Relaxed structures: SrAg4Zn

In SrAg4Zn, one Sr atom in 9 was replaced by Ca or Y. All runs used one cell of 54 atoms, in which the atoms and the lattice relaxed.

SrAg4Zn (P3m1), relaxed in r2SCAN:
{"group": "P3m1", "cell": {"a": 5.748, "c": 4.416}, "sites": [["Ag", "1b", "1/3", "2/3", 0], ["Ag", "3d", 0.5029, 0.0057, 0.5001], ["Sr", "1a", 0, 0, 0.9994], ["Zn", "1c", "2/3", "1/3", 0.0004]]}

SrAg4Zn (P3m1), relaxed in PBEsol:
{"group": "P3m1", "cell": {"a": 5.677, "c": 4.379}, "sites": [["Ag", "1b", "1/3", "2/3", 0.9999], ["Ag", "3d", 0.5027, 0.0053, 0.4999], ["Sr", "1a", 0, 0, 0.0006], ["Zn", "1c", "2/3", "1/3", 0.9997]]}

SrAg4Zn (P3m1), relaxed in r2SCAN+SOC:
{"group": "P3m1", "cell": {"a": 5.746, "c": 4.414}, "sites": [["Ag", "1b", "1/3", "2/3", 0], ["Ag", "3d", 0.5029, 0.0057, 0.4999], ["Sr", "1a", 0, 0, 0.0007], ["Zn", "1c", "2/3", "1/3", 0.9996]]}

SrAg4Zn (P3m1), relaxed in HSE06:
{"group": "P3m1", "cell": {"a": 5.806, "c": 4.478}, "sites": [["Ag", "1b", "1/3", "2/3", 0.0001], ["Ag", "3d", 0.5026, 0.0053, 0.5001], ["Sr", "1a", 0, 0, 0.999], ["Zn", "1c", "2/3", "1/3", 0.0005]]}

Ca substituting for Sr in SrAg4Zn (P3m1), 1 in 9, relaxed in r2SCAN:
{"group": "R3m", "cell": {"a": 17.201, "c": 13.254}, "sites": [["Ag", "9b", 0.1081, 0.2162, 0.9998], ["Ag", "9b", 0.1088, 0.5544, 0.0006], ["Ag", "9b", 0.1109, 0.5554, 0.333], ["Ag", "9b", 0.1672, 0.3343, 0.1643], ["Ag", "9b", 0.1674, 0.3348, 0.8342], ["Ag", "9b", 0.1681, 0.3362, 0.5016], ["Ag", "18c", 0.1668, 0.0019, 0.8322], ["Ag", "18c", 0.1671, 0.0019, 0.168], ["Ag", "18c", 0.1673, 0.4988, 0.1666], ["Ca", "3a", 0, 0, 0.9997], ["Sr", "3a", 0, 0, 0.332], ["Sr", "3a", 0, 0, 0.6675], ["Sr", "18c", 0.0013, 0.3346, 0.6665], ["Zn", "9b", 0.2163, 0.1082, 0.0006], ["Zn", "9b", 0.2213, 0.4427, 0.3326], ["Zn", "9b", 0.2222, 0.4444, 0.0004]]}

Ca substituting for Sr in SrAg4Zn (P3m1), 1 in 9, relaxed in PBEsol:
{"group": "R3m", "cell": {"a": 16.988, "c": 13.15}, "sites": [["Ag", "9b", 0.1084, 0.2168, 0.9998], ["Ag", "9b", 0.1091, 0.5545, 0.0005], ["Ag", "9b", 0.1109, 0.5554, 0.3331], ["Ag", "9b", 0.1671, 0.3343, 0.1645], ["Ag", "9b", 0.1674, 0.3347, 0.8341], ["Ag", "9b", 0.168, 0.3359, 0.5014], ["Ag", "18c", 0.1668, 0.0018, 0.8323], ["Ag", "18c", 0.167, 0.0018, 0.1679], ["Ag", "18c", 0.1673, 0.4989, 0.1666], ["Ca", "3a", 0, 0, 0.9998], ["Sr", "3a", 0, 0, 0.332], ["Sr", "3a", 0, 0, 0.6676], ["Sr", "18c", 0.0012, 0.3345, 0.6665], ["Zn", "9b", 0.217, 0.1085, 0.0005], ["Zn", "9b", 0.2214, 0.4428, 0.3327], ["Zn", "9b", 0.2222, 0.1111, 0.3336]]}

Ca substituting for Sr in SrAg4Zn (P3m1), 1 in 9, relaxed in HSE06:
{"group": "R3m", "cell": {"a": 17.378, "c": 13.436}, "sites": [["Ag", "9b", 0.1084, 0.2168, 0.9998], ["Ag", "9b", 0.1092, 0.5546, 0.0006], ["Ag", "9b", 0.1109, 0.5555, 0.3331], ["Ag", "9b", 0.1671, 0.3342, 0.1647], ["Ag", "9b", 0.1674, 0.3348, 0.8341], ["Ag", "9b", 0.168, 0.336, 0.5014], ["Ag", "18c", 0.1667, 0.0018, 0.8324], ["Ag", "18c", 0.1669, 0.0018, 0.1678], ["Ag", "18c", 0.1673, 0.4988, 0.1666], ["Ca", "3a", 0, 0, 0.9996], ["Sr", "3a", 0, 0, 0.3317], ["Sr", "3a", 0, 0, 0.6675], ["Sr", "18c", 0.0011, 0.3344, 0.6663], ["Zn", "9b", 0.2169, 0.1084, 0.0006], ["Zn", "9b", 0.2215, 0.4429, 0.3328], ["Zn", "9b", 0.2222, 0.4444, 0.0004]]}

Y substituting for Sr in SrAg4Zn (P3m1), 1 in 9, relaxed in r2SCAN:
{"group": "R3m", "cell": {"a": 17.152, "c": 13.287}, "sites": [["Ag", "9b", 0.1063, 0.2126, 0.9998], ["Ag", "9b", 0.1069, 0.5534, 0.0013], ["Ag", "9b", 0.1092, 0.5546, 0.3325], ["Ag", "9b", 0.1668, 0.3336, 0.1633], ["Ag", "9b", 0.1674, 0.3349, 0.8347], ["Ag", "9b", 0.1687, 0.3374, 0.5023], ["Ag", "18c", 0.1651, 0.0016, 0.8307], ["Ag", "18c", 0.1657, 0.0018, 0.1695], ["Ag", "18c", 0.1671, 0.4986, 0.1666], ["Sr", "3a", 0, 0, 0.3329], ["Sr", "3a", 0, 0, 0.6662], ["Sr", "18c", 0.003, 0.3362, 0.6665], ["Y", "3a", 0, 0, 0.9987], ["Zn", "9b", 0.2114, 0.1057, 0.0007], ["Zn", "9b", 0.2208, 0.4415, 0.3322], ["Zn", "9b", 0.2216, 0.4432, 0.0006]]}

Y substituting for Sr in SrAg4Zn (P3m1), 1 in 9, relaxed in PBEsol:
{"group": "R3m", "cell": {"a": 16.943, "c": 13.178}, "sites": [["Ag", "9b", 0.1067, 0.2135, 0.9998], ["Ag", "9b", 0.1075, 0.5537, 0.0011], ["Ag", "9b", 0.1094, 0.5547, 0.3327], ["Ag", "9b", 0.1668, 0.3336, 0.1636], ["Ag", "9b", 0.1674, 0.3347, 0.8346], ["Ag", "9b", 0.1685, 0.337, 0.502], ["Ag", "18c", 0.1652, 0.0015, 0.8311], ["Ag", "18c", 0.1656, 0.0017, 0.169], ["Ag", "18c", 0.167, 0.4986, 0.1666], ["Sr", "3a", 0, 0, 0.3327], ["Sr", "3a", 0, 0, 0.6665], ["Sr", "18c", 0.0027, 0.336, 0.6666], ["Y", "3a", 0, 0, 0.999], ["Zn", "9b", 0.2128, 0.1064, 0.0007], ["Zn", "9b", 0.2209, 0.4419, 0.3322], ["Zn", "9b", 0.2217, 0.4435, 0.0004]]}

Y substituting for Sr in SrAg4Zn (P3m1), 1 in 9, relaxed in r2SCAN+SOC:
{"group": "R3m", "cell": {"a": 17.146, "c": 13.28}, "sites": [["Ag", "9b", 0.1063, 0.2127, 0.9999], ["Ag", "9b", 0.1069, 0.5535, 0.0013], ["Ag", "9b", 0.1092, 0.5546, 0.3325], ["Ag", "9b", 0.1668, 0.3336, 0.1634], ["Ag", "9b", 0.1674, 0.3348, 0.8347], ["Ag", "9b", 0.1687, 0.3374, 0.5023], ["Ag", "18c", 0.1651, 0.0016, 0.8308], ["Ag", "18c", 0.1657, 0.0018, 0.1695], ["Ag", "18c", 0.1671, 0.4986, 0.1666], ["Sr", "3a", 0, 0, 0.3328], ["Sr", "3a", 0, 0, 0.6661], ["Sr", "18c", 0.003, 0.3362, 0.6665], ["Y", "3a", 0, 0, 0.9985], ["Zn", "9b", 0.2116, 0.1058, 0.0008], ["Zn", "9b", 0.2208, 0.4415, 0.3322], ["Zn", "9b", 0.2216, 0.4432, 0.0005]]}

Y substituting for Sr in SrAg4Zn (P3m1), 1 in 9, relaxed in HSE06:
{"group": "R3m", "cell": {"a": 17.317, "c": 13.47}, "sites": [["Ag", "9b", 0.1061, 0.2122, 0.9999], ["Ag", "9b", 0.1072, 0.5536, 0.0011], ["Ag", "9b", 0.1091, 0.5545, 0.3326], ["Ag", "9b", 0.1667, 0.3335, 0.1634], ["Ag", "9b", 0.1674, 0.3347, 0.8348], ["Ag", "9b", 0.1686, 0.3372, 0.5022], ["Ag", "18c", 0.1648, 0.0014, 0.8309], ["Ag", "18c", 0.1654, 0.0017, 0.1693], ["Ag", "18c", 0.167, 0.4987, 0.1666], ["Sr", "3a", 0, 0, 0.3324], ["Sr", "3a", 0, 0, 0.6665], ["Sr", "18c", 0.0031, 0.3363, 0.6665], ["Y", "3a", 0, 0, 0.9984], ["Zn", "9b", 0.2111, 0.1055, 0.0007], ["Zn", "9b", 0.2208, 0.4417, 0.3324], ["Zn", "9b", 0.2216, 0.4431, 0.0006]]}
